Relaxed structures: amorphous Mg0.8Tb0.2O0.67N0.29 on 4H-SiC

The learned potential PET-MAD made the insulator by melting and quenching. DFT then relaxed each cell, the stacks only partly.

A periodic stack with two interfaces, and hydrogen caps where the channel is cut (C120H24Mg48N20O48Si120Tb12), relaxed in r2SCAN:
392
Lattice="9.2284 5.328 0 -9.2284 5.328 0 0 0 46.4496" pbc="T T T"
Si 1.517 2.714 0.014
Si 6.151 5.266 0.025
Si -4.606 7.982 0.039
Si 4.6 7.953 0.038
Si 0.009 10.649 0.361
C 3.058 1.798 0.629
C -4.643 4.434 0.579
C -1.504 4.392 0.553
C 4.624 4.419 0.64
C 1.562 4.463 0.625
C -3.068 7.059 0.591
C 0.028 7.084 0.59
C 3.072 7.089 0.627
C 6.147 7.058 0.62
C -1.528 9.727 0.618
C 1.537 9.736 0.64
C 0.013 1.772 0.653
Si 3.077 1.782 2.51
Si -4.618 4.445 2.482
Si -1.533 4.431 2.47
Si 1.548 4.45 2.5
Si 4.608 4.441 2.511
Si -3.072 7.088 2.488
Si 0.007 7.092 2.49
Si 3.071 7.094 2.502
Si 6.147 7.098 2.505
Si -1.541 9.756 2.55
Si 0.002 1.785 2.554
Si 1.545 9.756 2.553
C -1.538 0.888 3.142
C 1.538 0.888 3.142
C -6.152 3.552 3.142
C -3.076 3.552 3.142
C 0 3.552 3.142
C 3.076 3.552 3.142
C 6.152 3.552 3.142
C -4.614 6.216 3.142
C -1.538 6.216 3.142
C 1.538 6.216 3.142
C 4.614 6.216 3.142
C 0 8.88 3.142
Si -1.538 0.888 5.036
Si 1.538 0.888 5.036
Si -6.152 3.552 5.036
Si -3.076 3.552 5.036
Si 0 3.552 5.036
Si 3.076 3.552 5.036
Si 6.152 3.552 5.036
Si -4.614 6.216 5.036
Si -1.538 6.216 5.036
Si 1.538 6.216 5.036
Si 4.614 6.216 5.036
Si 0 8.88 5.036
C -3.076 1.776 5.666
C 0 1.776 5.666
C 3.076 1.776 5.666
C -7.69 4.44 5.666
C -4.614 4.44 5.666
C -1.538 4.44 5.666
C 1.538 4.44 5.666
C 4.614 4.44 5.666
C 7.69 4.44 5.666
C -3.076 7.104 5.666
C 0 7.104 5.666
C 3.076 7.104 5.666
Si -3.076 1.776 7.554
Si 0 1.776 7.554
Si 3.076 1.776 7.554
Si -7.69 4.44 7.554
Si -4.614 4.44 7.554
Si -1.538 4.44 7.554
Si 1.538 4.44 7.554
Si 4.614 4.44 7.554
Si 7.69 4.44 7.554
Si -3.076 7.104 7.554
Si 0 7.104 7.554
Si 3.076 7.104 7.554
C 0 0 8.178
C -4.614 2.664 8.178
C -1.538 2.664 8.178
C 1.538 2.664 8.178
C 4.614 2.664 8.178
C -6.152 5.328 8.178
C -3.076 5.328 8.178
C 0 5.328 8.178
C 3.076 5.328 8.178
C 6.152 5.328 8.178
C -1.538 7.992 8.178
C 1.538 7.992 8.178
Si 0 0 10.071
Si -4.614 2.664 10.071
Si -1.538 2.664 10.071
Si 1.538 2.664 10.071
Si 4.614 2.664 10.071
Si -6.152 5.328 10.071
Si -3.076 5.328 10.071
Si 0 5.328 10.071
Si 3.076 5.328 10.071
Si 6.152 5.328 10.071
Si -1.538 7.992 10.071
Si 1.538 7.992 10.071
C -3.076 1.776 10.702
C 0 1.776 10.702
C 3.076 1.776 10.702
C -7.69 4.44 10.702
C -4.614 4.44 10.702
C -1.538 4.44 10.702
C 1.538 4.44 10.702
C 4.614 4.44 10.702
C 7.69 4.44 10.702
C -3.076 7.104 10.702
C 0 7.104 10.702
C 3.076 7.104 10.702
H -3.076 1.776 11.772
H 0 1.776 11.772
H 3.076 1.776 11.772
H -7.69 4.44 11.772
H -4.614 4.44 11.772
H -1.538 4.44 11.772
H 1.538 4.44 11.772
H 4.614 4.44 11.772
H 7.69 4.44 11.772
H -3.076 7.104 11.772
H 0 7.104 11.772
H 3.076 7.104 11.772
H -3.076 1.776 15.632
H 0 1.776 15.632
H 3.076 1.776 15.632
H -7.69 4.44 15.632
H -4.614 4.44 15.632
H -1.538 4.44 15.632
H 1.538 4.44 15.632
H 4.614 4.44 15.632
H 7.69 4.44 15.632
H -3.076 7.104 15.632
H 0 7.104 15.632
H 3.076 7.104 15.632
C -3.076 1.776 16.702
C 0 1.776 16.702
C 3.076 1.776 16.702
C -7.69 4.44 16.702
C -4.614 4.44 16.702
C -1.538 4.44 16.702
C 1.538 4.44 16.702
C 4.614 4.44 16.702
C 7.69 4.44 16.702
C -3.076 7.104 16.702
C 0 7.104 16.702
C 3.076 7.104 16.702
Si 0 0 17.333
Si -4.614 2.664 17.333
Si -1.538 2.664 17.333
Si 1.538 2.664 17.333
Si 4.614 2.664 17.333
Si -6.152 5.328 17.333
Si -3.076 5.328 17.333
Si 0 5.328 17.333
Si 3.076 5.328 17.333
Si 6.152 5.328 17.333
Si -1.538 7.992 17.333
Si 1.538 7.992 17.333
C 0 0 19.227
C -4.614 2.664 19.227
C -1.538 2.664 19.227
C 1.538 2.664 19.227
C 4.614 2.664 19.227
C -6.152 5.328 19.227
C -3.076 5.328 19.227
C 0 5.328 19.227
C 3.076 5.328 19.227
C 6.152 5.328 19.227
C -1.538 7.992 19.227
C 1.538 7.992 19.227
Si -3.076 1.776 19.85
Si 0 1.776 19.85
Si 3.076 1.776 19.85
Si -7.69 4.44 19.85
Si -4.614 4.44 19.85
Si -1.538 4.44 19.85
Si 1.538 4.44 19.85
Si 4.614 4.44 19.85
Si 7.69 4.44 19.85
Si -3.076 7.104 19.85
Si 0 7.104 19.85
Si 3.076 7.104 19.85
C -3.076 1.776 21.738
C 0 1.776 21.738
C 3.076 1.776 21.738
C -7.69 4.44 21.738
C -4.614 4.44 21.738
C -1.538 4.44 21.738
C 1.538 4.44 21.738
C 4.614 4.44 21.738
C 7.69 4.44 21.738
C -3.076 7.104 21.738
C 0 7.104 21.738
C 3.076 7.104 21.738
Si -1.538 0.888 22.369
Si 1.538 0.888 22.369
Si -6.152 3.552 22.369
Si -3.076 3.552 22.369
Si 0 3.552 22.369
Si 3.076 3.552 22.369
Si 6.152 3.552 22.369
Si -4.614 6.216 22.369
Si -1.538 6.216 22.369
Si 1.538 6.216 22.369
Si 4.614 6.216 22.369
Si 0 8.88 22.369
C -1.538 0.888 24.262
C 1.538 0.888 24.262
C -6.152 3.552 24.262
C -3.076 3.552 24.262
C 0 3.552 24.262
C 3.076 3.552 24.262
C 6.152 3.552 24.262
C -4.614 6.216 24.262
C -1.538 6.216 24.262
C 1.538 6.216 24.262
C 4.614 6.216 24.262
C 0 8.88 24.262
Si 1.54 4.435 24.847
Si -3.069 1.774 24.916
Si -0.006 1.762 24.907
Si -7.687 4.447 24.92
Si -4.621 4.444 24.911
Si -1.549 4.433 24.874
Si 7.692 4.443 24.923
Si 4.617 4.453 24.895
Si -6.152 7.095 24.893
Si -3.081 7.109 24.908
Si -0.004 7.117 24.876
Si 3.083 7.114 24.894
C -3.058 1.789 26.804
C -0.008 1.762 26.787
C 3.076 1.785 26.761
C -4.62 4.448 26.793
C -1.565 4.444 26.814
C 1.523 4.434 26.751
C -7.696 4.457 26.811
C 4.61 4.483 26.769
C 7.701 4.453 26.819
C -3.093 7.121 26.798
C -0.013 7.137 26.827
C 3.078 7.137 26.766
Si -0.018 5.341 27.069
Si 1.527 2.631 27.347
Si 4.587 2.712 27.349
Si -4.593 2.675 27.412
Si 6.171 5.344 27.424
Si -3.119 5.35 27.42
Si 3.051 5.373 27.423
Si 1.562 8.023 27.41
Si 0.011 0.005 27.486
Si -1.512 2.648 27.534
Si -6.153 5.344 27.525
Si -1.592 8.031 27.547
O 1.547 2.662 28.981
O 4.57 2.821 29.001
O -4.568 2.657 29.063
O -3.138 5.348 29.083
O 6.19 5.328 29.084
N 2.921 5.395 29.081
O 1.541 8.006 29.068
N -1.443 2.673 29.212
O -9.168 5.337 29.172
N -6.151 5.383 29.198
N -1.625 8.044 29.228
Mg 1.422 4.449 29.864
Mg 4.529 4.622 29.893
Mg 3.174 1.882 30.018
Mg -3.242 7.141 29.976
Mg 3.127 7.135 29.993
Mg -0.012 7.228 30.034
Mg -7.593 4.409 30.227
Mg -4.688 4.426 30.21
Mg -1.818 4.394 30.185
Mg 6.231 7.029 30.185
Mg -1.348 9.772 30.335
Tb 0.124 1.872 30.651
N -0.188 5.384 30.84
O 4.628 6.018 31.326
O 2.009 3.285 31.398
O -3.241 3.497 31.393
O 3.085 8.638 31.368
O 0.09 8.625 31.527
N -4.462 6.95 31.596
N 7.55 6.019 31.868
O -7.771 5.787 31.998
Mg 4.521 7.745 32.275
Mg 0.853 4.62 32.44
Mg -0.614 7.085 32.704
Tb 3.115 2.012 32.937
Mg -2.18 2.844 32.929
Tb 5.705 5.106 33.041
Tb 1.688 8.925 33.094
O -0.163 2.919 33.192
Mg -0.104 0.771 33.271
Mg -3.455 6.085 33.287
N 1.253 6.56 33.405
O -2.211 7.593 33.761
N 5.349 7.153 34.009
O 3.831 4.033 34.211
O -2.421 4.487 34.23
N -5.411 5.52 34.285
O 0.587 10.139 34.744
Mg -0.667 3.839 34.954
Tb 2.466 5.821 35.021
Tb -4.292 3.847 35.248
Mg -2.027 8.16 35.594
Mg 6.431 6.748 35.652
O 6.88 4.847 35.886
O 2.636 7.931 35.922
O 0.804 4.668 36.048
Mg 4.209 3.542 36.068
Tb -6.684 5.8 36.139
N -0.897 2.186 36.219
Mg 8.733 5.555 36.244
Mg 0.857 8.586 36.447
O -0.596 7.368 36.721
Mg 0.895 2.917 37.02
O -3.628 2.535 37.09
O 4.082 5.322 37.149
N 2.845 2.489 37.159
O -5.202 4.718 37.314
O -3.347 8.152 37.366
N -8.383 4.95 37.666
Mg 0.087 5.581 37.665
Mg 5.931 4.857 37.763
Tb 3.529 7.575 37.895
Tb -1.799 2.543 38.266
Mg -1.728 7.425 38.284
Mg 2.789 4.472 38.452
Mg -4.87 7.529 38.458
Mg -3.758 4.943 38.56
O -1.858 5.489 38.592
O 1.769 6.178 38.648
O 0.224 3.57 38.783
Mg -6.909 5.29 39.104
Mg -0.478 10.087 39.213
N 6.947 5.827 39.369
O -0.577 8.161 39.707
O 2.728 8.687 39.703
O 4.122 3.696 39.755
O -4.927 6.029 39.821
O -3.361 3.589 39.969
Mg 1.307 7.334 40.215
O 1.676 1.232 40.51
Mg 0.456 2.646 40.481
Mg -1.742 4.856 40.495
Mg -5.095 4.151 40.785
Mg 5.491 4.758 40.819
Mg 3.338 2.225 40.917
Mg -2.731 1.958 40.994
O -1.118 3.193 41.468
Mg -1.276 8.07 41.459
O -1.719 6.147 41.988
O 1.353 6.431 42.132
N 5.243 6.285 42.228
O -2.928 8.902 42.243
O -5.767 3.892 42.529
O 3.097 3.207 42.581
O -0.012 9.107 42.619
Tb 3.265 7.027 43.075
Mg 1.692 9.672 43.41
Tb -1.3 4.131 43.567
Mg 4.672 4.372 43.585
Tb -3.081 7.015 43.558
Mg 1.809 4.438 43.709
Mg 0.192 7.185 43.684
Mg -1.583 9.663 43.661
Mg 6.068 6.87 44.016
Mg 2.882 1.949 44.055
Mg -4.848 4.38 44.161
N -3.052 5.097 44.637
N -1.486 2.317 44.68
O 0.166 5.344 44.714
N -6.434 5.44 44.718
N 3.236 5.39 44.654
N -1.478 7.915 44.688
O 1.625 8.054 44.746
O 4.575 2.678 44.827
O 1.422 2.853 44.841
O 6.215 5.112 44.822
O 4.607 7.913 44.835
Si -1.538 2.566 46.343
Si 3.12 5.333 46.333
Si -3.06 5.252 46.354
Si 0.046 5.314 46.411
Si -6.223 5.374 46.393
Si -1.514 7.922 46.371
Si 1.568 7.97 46.397
